Relaxed structures from a DFT study of the aqueous cleavage of the Si-O bond of Si(OH)3-OSiH3 (a cluster model of SiO2) by F⁻; 6 further explicit waters

They can include metastable forms and fragments. Learned potentials proposed many of the starting structures.

The reactants' complex (1 F, 18 H, 10 O and 2 Si atoms, charge -1, singlet), relaxed in B3LYP-D4 in a continuum of water:
31
pbc="F F F"
O -1.262 -1.247 -1.788
Si -1.024 -1.484 -0.193
O 0.461 -2.004 0.209
O -1.409 -0.089 0.58
O -2.058 -2.678 0.226
Si -2.146 -4.144 0.969
F 2.494 -0.547 0.059
O -0.101 0.902 -2.928
O -1.326 2.298 -0.827
O 2.258 1.326 -1.743
O -0.299 0.446 2.929
O 2.014 1.3 1.858
O 1.095 3.205 0.021
H 2.376 0.582 -1.09
H 1.275 -1.401 0.135
H -1.025 0.07 1.49
H -1.344 -5.147 0.227
H -3.568 -4.558 0.984
H -1.642 -4.05 2.361
H 0.824 1.035 -2.572
H -0.04 0.965 -3.893
H -1.019 1.947 -1.69
H -1.424 1.483 -0.281
H 1.983 2.086 -1.186
H -0.823 -0.476 -2.234
H 0.594 0.75 2.6
H -0.12 -0.347 3.458
H 2.239 0.582 1.207
H 1.716 2.046 1.293
H 1.134 4.171 0.068
H 0.167 2.974 -0.251

The products' complex (1 F, 18 H, 10 O and 2 Si atoms, charge -1, singlet), relaxed in B3LYP-D4 in a continuum of water:
31
pbc="F F F"
O 1.793 -0.091 1.138
Si 0.777 1.207 1.183
O -0.052 1.417 -0.156
O -0.08 1.092 2.564
O -1.024 -0.676 -1.309
Si -0.137 -1.566 -2.376
F 1.753 2.492 1.422
O -2.65 0.418 2.233
O -1.927 -1.93 0.997
O 0.645 -2.463 1.938
O 1.619 1.861 -2.211
O 3.275 -0.043 -1.127
O -2.618 2.141 0.04
H 2.365 -0.161 0.327
H -0.614 0.148 -0.867
H -1.045 0.845 2.496
H -1.02 -2.652 -2.865
H 0.315 -0.743 -3.527
H 1.061 -2.166 -1.733
H -1.056 -2.16 1.397
H -2.476 -0.462 1.812
H -2.799 1.03 1.474
H -1.681 -1.524 0.135
H 0.727 -2.501 2.903
H 1.11 -1.633 1.676
H 0.928 1.751 -1.499
H 1.178 1.612 -3.037
H 3.219 -0.876 -1.619
H 2.734 0.603 -1.648
H -1.641 1.957 -0.053
H -2.679 3.073 0.295

An intermediate (1 F, 18 H, 10 O and 2 Si atoms, charge -1, singlet), relaxed in B3LYP-D4 in a continuum of water:
31
pbc="F F F"
O 3.241 -0.781 0.902
Si 1.737 -0.047 0.729
O 1.212 0.45 -0.787
O 0.76 0.303 2.067
O 0.989 -1.65 0.57
Si 1.643 -3.108 0.211
F 2.459 1.506 0.938
O -2.933 0.848 0.494
O 0.081 2.866 -1.044
O -2.191 1.6 -2.086
O -0.923 2.467 1.558
O -1.707 -1.659 0.336
O -0.817 -0.839 -2.217
H 3.967 -0.15 1.008
H 0.583 -0.141 -1.26
H 0.18 -0.434 2.306
H 2.493 -3.065 -1.008
H 2.447 -3.667 1.329
H 0.516 -4.044 -0.047
H 0.685 3.543 -1.381
H -2.524 -0.046 0.509
H -2.271 1.431 0.936
H 0.609 2.024 -0.981
H -1.42 2.163 -1.855
H -2.561 1.355 -1.204
H -0.305 1.743 1.813
H -0.576 2.774 0.692
H -2.08 -2.475 0.7
H -0.734 -1.691 0.525
H -1.313 0.011 -2.292
H -1.248 -1.286 -1.46
